Relaxed surfaces of W2N (I41/amd)

Miller indices refer to the conventional cell with roughly a = 4.2 Å, c = 8.0 Å. A slab's termination, or an adsorbate's site, needn't be the most stable one. Unless it was free, the lattice is the bulk crystal's, which may come from another functional.

A (100) slab (10 N and 20 W atoms), relaxed in r2SCAN+rVV10:
30
Lattice="4.281 0 0 0 7.8314 0 0 0 23.3019" pbc="T T F"
N 2.14 2.07 7.194
N 0 7.719 7.194
W 0 2.002 7.476
W 2.14 4.121 7.457
W 0 5.669 7.457
W 2.14 7.787 7.476
W 0 0.123 9.492
W 2.14 1.835 9.492
W 0 3.705 9.526
N 2.14 3.94 9.477
N 0 5.849 9.477
W 2.14 6.084 9.526
N 0 0.015 11.651
N 2.14 1.943 11.651
W 0 2.121 11.651
W 2.14 4.043 11.651
W 0 5.747 11.651
W 2.14 7.669 11.651
W 0 0.123 13.81
W 2.14 1.835 13.81
W 0 3.705 13.776
N 2.14 3.94 13.825
N 0 5.849 13.825
W 2.14 6.084 13.776
W 0 2.002 15.826
W 2.14 4.121 15.845
W 0 5.669 15.845
W 2.14 7.787 15.826
N 2.14 2.07 16.108
N 0 7.719 16.108

A (312) slab (18 N and 36 W atoms), relaxed in r2SCAN+rVV10:
54
Lattice="4.9493 0 0 -2.4564 11.3324 0 0 0 26.2551" pbc="T T F"
N 0.993 2.727 7.452
W 1.459 0.986 8.201
W 2.267 3.987 8.183
N -0.332 7.698 8.221
W 2.823 6.656 8.296
W -1.523 9.392 8.275
N 0.133 10.61 8.532
W -0.445 2.963 9.055
W 1.09 8.83 9.24
W 4.204 0.242 9.34
W 0.092 5.873 9.259
N 1.17 4.066 9.882
N 1.81 6.881 9.977
W 2.054 2.131 10.499
W -1.457 7.962 10.637
W -0.98 10.662 10.559
W 2.919 5.072 10.669
N 3.777 3.208 11.127
N 3.123 0.447 11.214
W 0.793 6.988 11.771
W 1.44 9.827 11.78
W -0.182 1.517 11.934
W 0.441 4.311 11.906
N 2.472 8.09 12.442
N -1.841 10.916 12.483
W 2.691 3.356 13.095
W 3.289 6.203 13.089
W 2.277 0.699 13.16
W -0.778 9.185 13.166
N -0.597 4.471 13.772
N 0.039 7.297 13.814
W 0.201 2.538 14.321
W 2.07 11.076 14.349
W 1.071 5.561 14.475
W 1.718 8.4 14.484
N 1.844 3.607 15.041
N 1.19 0.847 15.128
W -0.981 7.425 15.618
W -0.408 10.315 15.587
W 3.491 4.725 15.697
W 2.913 1.924 15.756
N 0.701 8.507 16.278
N 1.341 11.321 16.373
W 0.764 3.813 16.915
W 1.421 6.557 17.015
W 2.419 9.514 16.996
W 0.463 1.092 17.2
N 2.378 4.777 17.724
W -0.916 5.995 17.981
N 2.843 7.689 18.034
W -0.311 8.731 17.96
W 2.701 0.068 18.072
W 3.509 3.069 18.054
N 3.974 1.328 18.804

A (001) slab (8 N and 16 W atoms), relaxed in r2SCAN+rVV10:
24
Lattice="4.281 0 0 0 4.281 0 0 0 28.7359" pbc="T T F"
N 0 0 7.277
W 0 2.14 7.517
W 2.14 0 7.605
W 2.14 2.14 9.247
W 0 0 9.457
N 0 2.14 9.544
W 2.14 0 11.243
N 2.14 2.14 11.398
W 0 2.14 11.643
W 0 0 13.284
N 2.14 0 13.343
W 2.14 2.14 13.514
W 0 2.14 15.222
N 0 0 15.393
W 2.14 0 15.452
W 2.14 2.14 17.093
N 0 2.14 17.338
W 0 0 17.493
N 2.14 2.14 19.191
W 2.14 0 19.279
W 0 2.14 19.488
W 0 0 21.131
W 2.14 2.14 21.219
N 2.14 0 21.459

A (101) slab (8 N and 16 W atoms), relaxed in r2SCAN+rVV10:
24
Lattice="4.281 0 0 -2.1405 4.4625 0 0 0 28.8264" pbc="T T F"
N 2.14 1.818 7.373
W 0 1.61 7.548
W 2.14 3.577 8.417
W 2.14 0.552 9.051
W 0 2.262 9.983
N 2.14 2.348 10.162
N 0 4.104 11.074
W 2.14 4.19 11.236
W 2.14 1.47 12.127
W 0 2.971 12.919
W 0 0.23 13.859
N 2.14 0.349 13.962
N 0 2.08 14.864
W 2.14 2.199 14.968
W 0 3.921 15.908
W 0 0.959 16.699
W 2.14 2.702 17.59
N 0 2.788 17.752
N 0 0.082 18.665
W 2.14 0.167 18.844
W 0 1.877 19.775
W 2.14 3.315 20.41
W 2.14 0.819 21.279
N 0 0.611 21.454

A (107) slab (20 N and 40 W atoms), relaxed in r2SCAN+rVV10:
60
Lattice="4.281 0 0 -2.1405 15.4866 0 0 0 25.012" pbc="T T F"
N 0 7.516 7.344
N 0 14.167 7.514
W 2.14 0.802 7.629
W 2.14 7.572 7.609
W 2.14 14.39 7.877
W 0 5.569 8.066
N 0 3.52 8.327
W 0 12.291 8.444
W 2.14 3.408 8.494
N 0 10.227 8.68
W 0 1.543 8.868
W 2.14 10.034 8.873
W 0 8.181 9.345
W 2.14 6.047 9.716
W 0 14.639 9.732
N 2.14 14.781 9.823
N 0 6.143 10.018
W 2.14 12.675 10.078
W 0 4.066 10.428
W 2.14 1.982 10.733
W 0 10.751 10.788
N 0 1.911 10.947
N 2.14 10.72 10.891
W 2.14 8.607 11.144
N 2.14 6.554 11.807
W 2.14 15.437 11.786
W 0 6.715 11.998
W 2.14 4.461 12.093
W 0 13.193 12.06
N 2.14 13.322 12.168
N 2.14 2.478 12.844
W 2.14 11.339 12.919
W 0 2.607 12.952
W 0 9.085 13.014
W 2.14 0.363 13.226
N 2.14 9.246 13.205
W 2.14 7.193 13.868
N 2.14 5.079 14.121
N 0 13.889 14.065
W 0 5.049 14.223
W 2.14 13.818 14.279
W 0 11.734 14.584
W 2.14 3.125 14.934
N 0 9.657 14.994
N 2.14 1.019 15.189
W 0 1.161 15.279
W 2.14 9.753 15.296
W 0 7.619 15.667
W 2.14 5.766 16.139
W 0 14.257 16.144
N 0 5.573 16.332
W 2.14 12.392 16.518
W 0 3.509 16.568
N 0 12.28 16.685
W 0 10.231 16.946
W 2.14 1.41 17.135
W 2.14 8.228 17.403
W 2.14 14.998 17.383
N 0 1.633 17.498
N 0 8.283 17.668

A (116) slab (18 N and 36 W atoms), relaxed in r2SCAN+rVV10:
54
Lattice="6.0542 0 0 0 9.8895 0 0 0 25.527" pbc="T T F"
N 4.516 1.44 7.325
N 0.168 4.005 7.707
W 3.008 0.529 8.112
W 6.038 0.578 8.159
W 4.675 5.297 8.158
W 1.478 5.425 8.182
N 1.478 9.029 8.337
W 4.611 2.897 8.951
W 1.289 2.803 9.087
W 0.201 7.6 9.064
W 2.984 7.751 9.172
N 3.022 1.664 9.733
N 4.534 6.512 9.795
W 3.017 4.96 10.246
W 4.517 0.004 10.256
W 1.502 0.099 10.409
W 6.049 5.083 10.49
N 1.503 3.675 11.008
N 6.047 8.635 10.979
W 5.999 2.25 11.362
W 1.581 7.188 11.369
W 3.046 2.355 11.677
W 4.495 7.369 11.695
N 4.524 0.936 12.201
N 3.047 5.889 12.207
W 4.514 4.379 12.634
W 2.994 9.377 12.592
W 1.546 4.549 12.935
W 0.026 9.547 12.893
N 0.016 3.1 13.326
N 1.494 8.037 13.32
W 1.495 1.682 13.85
W 0.046 6.557 13.832
W 4.596 1.786 14.165
W 2.96 6.738 14.158
N 3.037 0.362 14.519
N 4.547 5.291 14.549
W 4.546 8.843 15.037
W 3.038 3.938 15.118
W 0.024 4.033 15.271
W 1.524 8.966 15.281
N 0.007 7.414 15.732
N 1.519 2.372 15.794
W 3.252 1.234 16.44
W 1.556 6.175 16.355
W 4.339 6.326 16.463
W 5.984 1.139 16.576
N 3.063 4.897 17.19
W 3.063 8.5 17.345
W 1.533 3.507 17.415
W 4.557 3.458 17.368
W 5.92 8.629 17.369
N 4.372 0.032 17.82
N 0.025 2.597 18.202

A (301) slab (16 N and 32 W atoms), relaxed in r2SCAN+rVV10:
48
Lattice="4.281 0 0 -2.1405 11.9404 0 0 0 25.62" pbc="T T F"
N 2.14 2.136 7.341
W -0.001 1.956 7.59
W 2.141 4.089 7.892
W 0 5.585 8.196
N 0.003 7.622 8.253
W 2.143 7.525 8.525
N 2.138 9.647 8.624
W -0.002 9.662 8.853
W 2.14 11.676 9.13
W 2.139 1.301 9.299
W 0 3.218 9.755
N 2.14 3.4 9.832
N 0 5.338 10.204
W 2.141 5.532 10.306
W 0 7.416 10.544
W 2.141 9.088 10.811
W -0.001 10.961 11.099
N 2.14 11.165 11.173
N 2.14 1.095 11.464
W 0 1.285 11.639
W 2.141 3.141 12.02
W 0.001 4.863 12.311
W 2.142 6.774 12.649
N 0 6.946 12.647
N 2.14 8.854 12.973
W -0.001 9.027 12.971
W 2.14 10.938 13.309
W 2.14 0.718 13.6
W 0 2.575 13.981
N 2.141 2.764 14.156
N 0 4.635 14.447
W 2.141 4.839 14.521
W 0 6.712 14.809
W 2.141 8.384 15.076
W -0.001 10.269 15.314
N 2.14 10.462 15.416
N 2.141 0.46 15.788
W 0 0.642 15.865
W 2.142 2.559 16.321
W 0.001 4.124 16.49
W 2.142 6.138 16.767
N 0.002 6.153 16.996
W -0.002 8.275 17.095
N 2.138 8.178 17.367
W 2.141 10.216 17.424
W 0 11.712 17.728
W 0.001 1.903 18.03
N 2.141 1.724 18.279

A (112) slab (20 N and 40 W atoms), relaxed in r2SCAN+rVV10:
60
Lattice="7.8198 0 0 1.5547 7.6637 0 0 0 26.7145" pbc="T T F"
N 7.617 0.093 7.518
N 7.343 2.974 7.567
W 7.716 4.599 8.548
W 7.582 7.555 8.54
W 3.191 0.79 8.643
W 0.613 1.606 8.571
W 5.649 2.77 8.625
W 2.544 6.493 8.621
W 2.996 3.871 8.659
W 5.206 5.58 8.733
N 1.207 3.413 9.69
N 3.895 2.35 9.799
N 8.615 6.223 9.761
N 5.837 7.149 9.859
W 7.574 0.344 10.831
W 7.143 3.192 10.833
W 4.434 4.187 10.877
W 3.985 7.04 10.863
W 4.98 1.093 11.033
W 2.169 2.083 10.998
W 1.833 4.956 11.044
W 6.919 5.864 11.077
N 5.478 2.848 12.141
N 5.08 5.756 12.148
N 8.204 1.926 12.154
N 2.327 6.706 12.164
W 3.632 2.711 13.25
W 0.915 3.686 13.265
W 8.323 6.546 13.268
W 5.602 7.507 13.277
W 1.44 0.618 13.438
W 6.539 1.579 13.447
W 6.128 4.439 13.45
W 3.41 5.414 13.465
N 4.716 1.419 14.551
N 1.963 2.369 14.567
N 1.564 5.277 14.574
N 6.658 6.199 14.561
W 7.943 2.261 15.637
W 5.21 3.169 15.671
W 4.874 6.042 15.716
W 2.062 7.032 15.682
W 2.609 3.938 15.838
W 5.734 0.118 15.883
W 3.057 1.085 15.852
W 7.72 4.933 15.882
N 1.205 0.976 16.855
N 3.147 5.775 16.915
N 6.248 1.902 16.954
N 5.836 4.712 17.024
W 1.836 2.546 17.982
W 4.499 1.632 18.093
W 4.047 4.254 18.056
W 1.394 5.355 18.089
W 6.43 6.519 18.143
W 3.852 7.335 18.072
W 7.28 0.57 18.175
W 7.146 3.526 18.167
N 7.519 5.151 19.147
N 5.69 0.368 19.196

A (105) slab (14 N and 28 W atoms), relaxed in r2SCAN+rVV10:
42
Lattice="4.281 0 0 -2.1405 11.3963 0 0 0 24.6687" pbc="T T F"
N 2.14 0.462 7.255
W 0 0.529 7.522
W 2.14 5.293 8.105
W 0 9.986 8.171
N 2.14 3.233 8.25
W 0 3.145 8.489
N 0 7.999 8.623
W 2.14 7.897 8.816
W 2.14 1.323 9.188
W 0 6.046 9.385
W 2.14 10.644 9.763
N 0 10.739 10.042
W 2.14 3.926 10.333
N 0 4.037 10.415
W 0 8.696 10.702
W 0 1.926 10.914
W 2.14 6.696 11.152
N 0 6.692 11.467
N 2.14 11.353 11.776
W 2.14 0.099 11.951
W 2.14 9.299 12.289
W 0 4.796 12.38
W 2.14 2.599 12.717
N 0 2.742 12.893
N 2.14 7.403 13.202
W 0 7.399 13.517
W 0 0.773 13.754
W 2.14 5.399 13.967
N 2.14 10.058 14.254
W 0 10.169 14.336
N 2.14 3.356 14.627
W 0 3.451 14.906
W 2.14 8.049 15.284
W 2.14 1.376 15.48
W 0 6.198 15.852
N 2.14 6.096 16.045
W 2.14 10.95 16.179
N 0 10.862 16.418
W 2.14 4.109 16.497
W 0 8.802 16.564
W 0 2.17 17.146
N 2.14 2.237 17.414

A (116) slab (18 N and 36 W atoms), relaxed in r2SCAN+rVV10 with the first 18 atoms held:
54
Lattice="6.0542 0 0 0 9.8895 0 0 0 25.0614" pbc="T T F"
W 3.027 3.818 10.966
W 4.541 8.763 10.966
W 0 3.934 11.233
W 1.514 8.878 11.233
N 1.514 2.486 11.699
N 0 7.431 11.699
W 0 1.039 12.164
W 1.514 5.983 12.164
W 3.027 1.154 12.431
W 4.541 6.099 12.431
N 3.027 4.651 12.897
N 4.541 9.596 12.897
W 4.541 3.204 13.363
W 3.027 8.148 13.363
W 1.514 3.319 13.63
W 0 8.264 13.63
N 0 1.871 14.096
N 1.514 6.816 14.096
N 4.53 0.472 7.28
N 3.037 5.417 7.28
W 3.135 1.927 7.698
W 5.953 1.87 7.705
W 1.615 6.815 7.705
W 4.432 6.872 7.698
W 4.332 4.345 8.577
W 3.236 9.289 8.577
W 1.639 4.4 8.667
W 5.929 9.344 8.667
N 0.015 3.174 9.27
N 1.499 8.119 9.27
W 1.525 1.593 9.747
W 6.043 6.538 9.747
W 4.498 1.733 9.988
W 3.07 6.678 9.988
N 3.003 0.299 10.499
N 4.565 5.244 10.499
W 1.487 0.53 14.659
W 0.027 5.475 14.659
W 4.561 0.567 14.856
W 3.007 5.512 14.856
N 4.513 3.988 15.231
N 3.054 8.933 15.231
W 2.99 2.708 15.947
W 4.578 7.653 15.947
W 0.161 2.872 15.975
W 1.352 7.816 15.975
N 1.422 1.427 16.744
N 0.092 6.371 16.744
W 2.98 0.019 16.968
W 1.554 4.888 16.951
W 4.588 4.964 16.968
W 6.014 9.833 16.951
N 3.094 4.027 17.755
N 4.474 8.971 17.755

A (103) slab (10 N and 20 W atoms), relaxed in r2SCAN+rVV10:
30
Lattice="4.281 0 0 -2.1405 7.5211 0 0 0 25.0782" pbc="T T F"
W 2.14 1.996 7.584
N 0 4.831 7.801
W 2.14 4.722 7.875
N 2.14 0.07 8.193
W 0 0.072 8.43
W 0 2.956 8.66
W 0 5.945 9.537
W 2.14 1.165 10.086
N 0 1.261 10.133
W 2.14 4.05 10.304
N 0 4.04 10.535
W 2.14 6.829 11.054
W 0 2.355 11.899
N 2.141 5.034 12.228
W 0 5.193 12.34
W 2.14 0.326 12.738
N 0 0.485 12.851
W 2.141 3.163 13.18
W 2.141 6.211 14.024
N 2.141 1.479 14.543
W 0 1.468 14.774
N 2.141 4.257 14.945
W 0 4.353 14.992
W 0 7.095 15.541
W 2.141 2.563 16.418
W 2.14 5.447 16.648
N 0 5.449 16.885
W 0 0.797 17.204
N 2.14 0.688 17.277
W 0 3.523 17.494

A (102) slab (16 N and 32 W atoms), relaxed in r2SCAN+rVV10:
48
Lattice="4.281 0 0 0 11.6033 0 0 0 26.2973" pbc="T T F"
N 2.14 1.405 7.446
W 0 1.165 7.539
W 0 10.155 7.724
N 0 8.354 8.692
W 2.14 11.249 8.661
N 0 5.554 8.783
W 2.14 5.446 8.886
W 2.14 8.428 8.898
W 2.14 2.724 8.974
W 0 1.003 10.028
W 0 3.899 9.985
N 2.14 1.029 10.284
W 0 6.963 10.292
W 0 9.762 10.363
N 2.14 9.861 10.39
W 2.14 5.221 11.401
N 0 5.262 11.608
W 2.14 8.093 11.62
N 0 2.356 11.651
W 2.14 2.463 11.842
W 2.14 11.265 11.949
W 0 0.756 13.096
N 2.14 6.55 13.107
W 0 9.41 13.11
W 0 3.756 13.202
W 0 6.705 13.188
N 2.14 9.565 13.19
W 2.14 4.85 14.349
W 2.14 2.049 14.455
N 0 2.155 14.647
W 2.14 8.021 14.677
N 0 10.853 14.69
W 2.14 10.894 14.897
N 2.14 6.253 15.907
W 0 6.353 15.935
N 2.14 3.482 16.014
W 0 9.152 16.006
W 0 0.613 16.312
W 0 3.509 16.269
W 2.14 1.788 17.323
W 2.14 7.687 17.4
W 2.14 10.669 17.412
N 0 10.561 17.514
W 2.14 4.866 17.636
N 0 7.761 17.606
W 0 5.96 18.573
W 0 3.347 18.759
N 2.14 3.106 18.851

A (305) slab (20 N and 40 W atoms), relaxed in r2SCAN+rVV10:
60
Lattice="4.281 0 0 -2.1405 15.8913 0 0 0 26.0796" pbc="T T F"
N 2.14 1.535 7.429
W 0 1.309 7.537
W 2.14 14.602 7.977
N 0 5.879 8.42
W 2.14 5.632 8.541
W 2.14 3.018 8.84
W 0 15.789 8.788
N 2.14 12.891 9.124
W 0 12.987 9.299
N 2.14 10.135 9.506
W 0 10.049 9.632
W 0 4.241 9.782
W 0 7.311 9.846
W 0 1.344 10.023
N 2.14 1.409 10.291
W 2.14 14.456 10.633
N 0 14.552 10.644
W 2.14 8.572 10.826
W 2.14 11.664 10.876
W 2.14 5.712 11.054
N 0 5.74 11.251
N 0 2.845 11.498
W 2.14 2.979 11.713
W 0 12.915 12.045
W 2.14 0.194 12.065
W 0 10.043 12.167
N 2.14 10.101 12.357
N 2.14 7.219 12.61
W 0 7.27 12.729
W 0 4.358 12.956
W 0 1.448 13.123
W 2.14 14.428 13.351
N 0 14.478 13.47
N 0 11.597 13.723
W 2.14 11.655 13.912
W 2.14 5.612 14.014
W 2.14 8.783 14.035
W 2.14 2.827 14.366
N 0 2.961 14.582
N 0 0.066 14.829
W 2.14 0.094 15.026
W 0 10.033 15.204
W 0 13.126 15.253
N 2.14 7.146 15.436
W 0 7.241 15.447
N 2.14 4.397 15.789
W 0 4.462 16.057
W 2.14 14.386 16.234
W 0 1.565 16.298
W 2.14 11.648 16.448
N 0 11.563 16.574
W 2.14 8.71 16.78
N 0 8.806 16.956
W 2.14 2.788 17.239
W 2.14 5.908 17.292
W 2.14 0.174 17.538
N 2.14 15.819 17.66
W 0 7.096 18.102
W 0 4.497 18.543
N 2.14 4.271 18.65

A (215) slab (18 N and 36 W atoms), relaxed in r2SCAN+rVV10:
54
Lattice="7.8198 0 0 -1.9607 7.57 0 0 0 25.3474" pbc="T T F"
N 7.571 0.099 7.515
W 2.981 3.862 7.563
W 4.192 1.501 7.865
W 3.976 6.709 8.073
N 2.63 0.356 8.291
W 5.356 4.016 8.286
N 2.162 5.554 8.361
W 7.067 1.686 8.591
W -0.972 6.926 8.925
W 0.547 4.565 9.206
W 2.003 2.115 9.328
N 5.086 5.731 9.466
N 6.657 3.383 9.828
W 1.782 7.076 9.869
W 3.261 4.71 10.101
W 4.77 2.285 10.241
W 4.44 7.531 10.58
N 1.585 3.606 10.776
N 3.099 1.219 10.995
W 6.139 4.985 11.088
W -0.125 2.512 11.406
W 1.299 0.194 11.466
W 0.906 5.377 11.799
N 5.862 1.529 11.921
N 5.474 6.658 12.228
W 2.619 2.768 12.38
W 4.184 0.368 12.617
W 3.648 5.675 12.731
W 5.213 3.275 12.967
N 0.397 6.955 13.119
N 1.97 4.515 13.426
W 6.925 0.667 13.549
W 0.137 3.531 13.941
W -1.288 5.849 13.881
W 1.693 1.059 14.26
N 4.733 4.824 14.353
N 6.246 2.438 14.571
W 1.431 6.083 14.768
W 3.061 3.759 15.107
W 4.571 1.333 15.246
N 1.174 2.661 15.519
W 4.089 6.538 15.478
N 2.745 0.313 15.882
W 5.828 3.928 16.019
W 7.285 1.479 16.141
W -0.977 6.687 16.423
W 0.764 4.357 16.756
N 5.669 0.49 16.987
W 2.475 2.027 17.061
N 5.201 5.688 17.056
W 1.895 6.904 17.274
W 3.64 4.543 17.483
W 4.851 2.181 17.785
N 0.26 5.944 17.832

A (211) slab (12 N and 24 W atoms), relaxed in r2SCAN+rVV10:
36
Lattice="4.9493 0 0 -0.605 7.7964 0 0 0 25.5026" pbc="T T F"
N 1.615 4.248 7.704
W 0.455 5.97 7.736
N 2.032 7.206 7.86
W -0.159 3.298 8.159
W 4.107 0.554 8.468
W 2.989 5.521 8.708
W 2.05 2.742 9.239
W 0.841 7.723 9.653
N 3.779 3.807 9.806
N 3.137 1.089 10.161
W 0.44 5.064 10.249
W -0.105 2.205 10.718
W 3.286 7.038 11.069
W 2.643 4.261 11.504
N 0.62 0.423 11.612
N 4.314 5.451 12.029
W 2.285 1.644 12.084
W 1.072 6.629 12.539
W 0.192 3.675 12.964
W 4.534 0.863 13.419
N 1.9 4.853 13.474
N 1.25 2.084 13.89
W 3.571 6.043 13.998
W 2.928 3.265 14.434
W 1.975 0.302 14.784
N 3.682 1.418 15.342
W 0.825 5.24 15.254
N 2.435 6.497 15.696
W 0.424 2.58 15.849
W 4.164 7.562 16.264
W 3.225 4.782 16.795
W 2.712 1.954 17.035
W 1.424 7.006 17.344
N 4.182 3.098 17.643
W 0.81 4.333 17.766
N -0.351 6.055 17.799
